Relaxed structures: Au(111) on Nb2O5(111) (B-type pentoxide structure)

The metal film is strained to fit the substrate, and the learned potential PET-MAD placed it. DFT then relaxed the substrate's upper half and the film's two nearest planes, with the rest of the film rigid.

The strained film alone (56 Au atoms), relaxed in r2SCAN+rVV10:
56
Lattice="-0.386 7.3714 0 -13.6707 0 0 0 0 30.3667" pbc="T T F"
Au -12.17 1.121 17.35
Au -6.266 0.078 17.354
Au -9.218 0.602 17.356
Au -1.456 1.654 17.355
Au -4.42 2.181 17.362
Au -7.378 2.712 17.355
Au -10.337 3.235 17.353
Au -13.284 3.759 17.354
Au -2.572 4.284 17.353
Au -5.535 4.816 17.352
Au -8.492 5.341 17.35
Au -11.448 5.873 17.354
Au -0.734 6.393 17.352
Au -3.687 6.918 17.369
Au -10.825 0.18 19.764
Au -0.109 0.706 19.763
Au -3.068 1.233 19.764
Au -6.027 1.76 19.763
Au -8.983 2.287 19.761
Au -11.94 2.811 19.761
Au -1.225 3.338 19.762
Au -4.183 3.864 19.76
Au -7.142 4.392 19.761
Au -10.101 4.919 19.755
Au -13.054 5.443 19.76
Au -2.341 5.971 19.76
Au -5.299 6.497 19.762
Au -8.256 7.025 19.76
Au -1.717 0.273 22.126
Au -4.674 0.799 22.126
Au -7.631 1.326 22.126
Au -10.588 1.853 22.126
Au -13.545 2.379 22.126
Au -2.832 2.905 22.126
Au -5.789 3.432 22.126
Au -8.746 3.959 22.126
Au -11.703 4.485 22.126
Au -0.989 5.012 22.126
Au -3.946 5.538 22.126
Au -6.903 6.065 22.126
Au -9.86 6.591 22.126
Au -12.817 7.118 22.126
Au -6.274 0.273 24.494
Au -9.231 0.799 24.494
Au -12.188 1.326 24.494
Au -1.475 1.853 24.494
Au -4.432 2.379 24.494
Au -7.389 2.905 24.494
Au -10.346 3.432 24.494
Au -13.303 3.959 24.494
Au -2.589 4.485 24.494
Au -5.546 5.012 24.494
Au -8.503 5.538 24.494
Au -11.46 6.065 24.494
Au -0.746 6.591 24.494
Au -3.703 7.118 24.494

The substrate's slab alone (24 Nb and 60 O atoms), relaxed in r2SCAN+rVV10:
84
Lattice="-0.386 7.3714 0 -13.6707 0 0 0 0 30.3667" pbc="T T F"
O -11.094 1.034 5.5
O -4.258 1.034 5.5
O -13.673 7.089 5.931
O -6.838 7.089 5.931
O -11.265 4.895 5.97
O -4.43 4.895 5.97
O -13.104 2.934 6.226
O -6.268 2.934 6.226
Nb -11.212 2.632 6.434
Nb -4.377 2.632 6.434
O -9.224 2.813 6.386
O -2.388 2.813 6.386
Nb -11.564 6.618 6.453
Nb -4.729 6.618 6.453
O -9.759 7.046 7.075
O -2.923 7.046 7.075
O -7.912 5.018 7.196
O -1.076 5.018 7.196
Nb -7.738 3.211 7.415
Nb -0.902 3.211 7.415
Nb -7.863 6.946 7.417
Nb -1.027 6.946 7.417
O -12.56 6.429 7.998
O -5.725 6.429 7.998
O -11.34 2.026 8.12
O -4.505 2.026 8.12
O -7.093 1.318 8.31
O -0.257 1.318 8.31
O -13.131 3.811 9.027
O -6.296 3.811 9.027
O -8.887 3.158 9.089
O -2.051 3.158 9.089
O -7.928 6.174 9.511
O -1.093 6.174 9.511
Nb -12.725 5.501 9.843
O -10.812 5.498 9.834
Nb -5.89 5.501 9.843
O -3.977 5.498 9.834
Nb -12.562 1.869 9.9
Nb -5.727 1.869 9.9
O -12.221 0.139 10.266
O -5.386 0.139 10.266
O -9.345 0.739 10.394
O -2.51 0.739 10.394
O -11.163 2.763 10.799
Nb -9.237 2.789 10.805
O -4.327 2.763 10.799
Nb -2.402 2.789 10.805
Nb -9.369 6.391 10.778
Nb -2.534 6.391 10.778
O -7.203 2.093 11.146
O -0.367 2.093 11.146
O -8.827 4.451 11.64
O -1.991 4.451 11.64
O -13.073 5.1 11.578
O -6.238 5.1 11.578
O -8.023 6.942 12.351
O -1.188 6.942 12.351
O -10.613 6.23 12.551
O -3.778 6.23 12.551
O -9.406 1.844 12.651
O -2.571 1.844 12.651
Nb -7.257 1.336 13.233
Nb -0.422 1.336 13.233
Nb -7.364 5.069 13.257
Nb -0.529 5.069 13.257
O -7.204 3.256 13.471
O -0.369 3.256 13.471
O -12.202 1.226 13.579
O -5.367 1.226 13.579
Nb -10.392 1.651 14.198
Nb -3.556 1.651 14.198
Nb -10.731 5.636 14.238
Nb -3.896 5.636 14.238
O -12.727 5.466 14.293
O -5.891 5.466 14.293
O -8.841 5.341 14.444
O -2.006 5.341 14.444
O -8.284 1.184 14.714
O -1.448 1.184 14.714
O -10.689 3.377 14.685
O -3.853 3.377 14.685
O -10.857 7.244 15.16
O -4.021 7.244 15.16

The strained film alone (56 Au atoms), relaxed in r2SCAN+rVV10:
56
Lattice="-0.386 7.3714 0 -13.6707 0 0 0 0 30.3667" pbc="T T F"
Au -6.258 0.119 17.395
Au -9.214 0.646 17.395
Au -12.171 1.173 17.395
Au -1.458 1.699 17.395
Au -4.415 2.226 17.395
Au -7.372 2.752 17.395
Au -10.329 3.279 17.395
Au -13.286 3.805 17.395
Au -2.572 4.332 17.395
Au -5.529 4.858 17.395
Au -8.486 5.385 17.395
Au -11.443 5.911 17.395
Au -0.73 6.438 17.395
Au -3.686 6.964 17.395
Au -10.823 0.17 19.808
Au -0.109 0.696 19.808
Au -3.066 1.223 19.808
Au -6.023 1.749 19.808
Au -8.98 2.276 19.808
Au -11.937 2.802 19.808
Au -1.223 3.329 19.808
Au -4.18 3.855 19.808
Au -7.137 4.382 19.808
Au -10.094 4.908 19.808
Au -13.051 5.435 19.808
Au -2.338 5.961 19.808
Au -5.295 6.488 19.808
Au -8.252 7.014 19.808
Au -1.71 0.209 22.165
Au -4.667 0.735 22.165
Au -7.624 1.262 22.165
Au -10.581 1.788 22.165
Au -13.538 2.315 22.165
Au -2.824 2.841 22.165
Au -5.781 3.368 22.165
Au -8.738 3.894 22.165
Au -11.695 4.421 22.165
Au -0.982 4.947 22.165
Au -3.939 5.474 22.165
Au -6.896 6 22.165
Au -9.853 6.527 22.165
Au -12.81 7.054 22.165
Au -6.267 0.209 24.532
Au -9.224 0.735 24.532
Au -12.181 1.262 24.532
Au -1.467 1.788 24.532
Au -4.424 2.315 24.532
Au -7.381 2.841 24.532
Au -10.338 3.368 24.532
Au -13.295 3.894 24.532
Au -2.582 4.421 24.532
Au -5.538 4.947 24.532
Au -8.495 5.474 24.532
Au -11.453 6.001 24.532
Au -0.739 6.527 24.532
Au -3.696 7.054 24.532
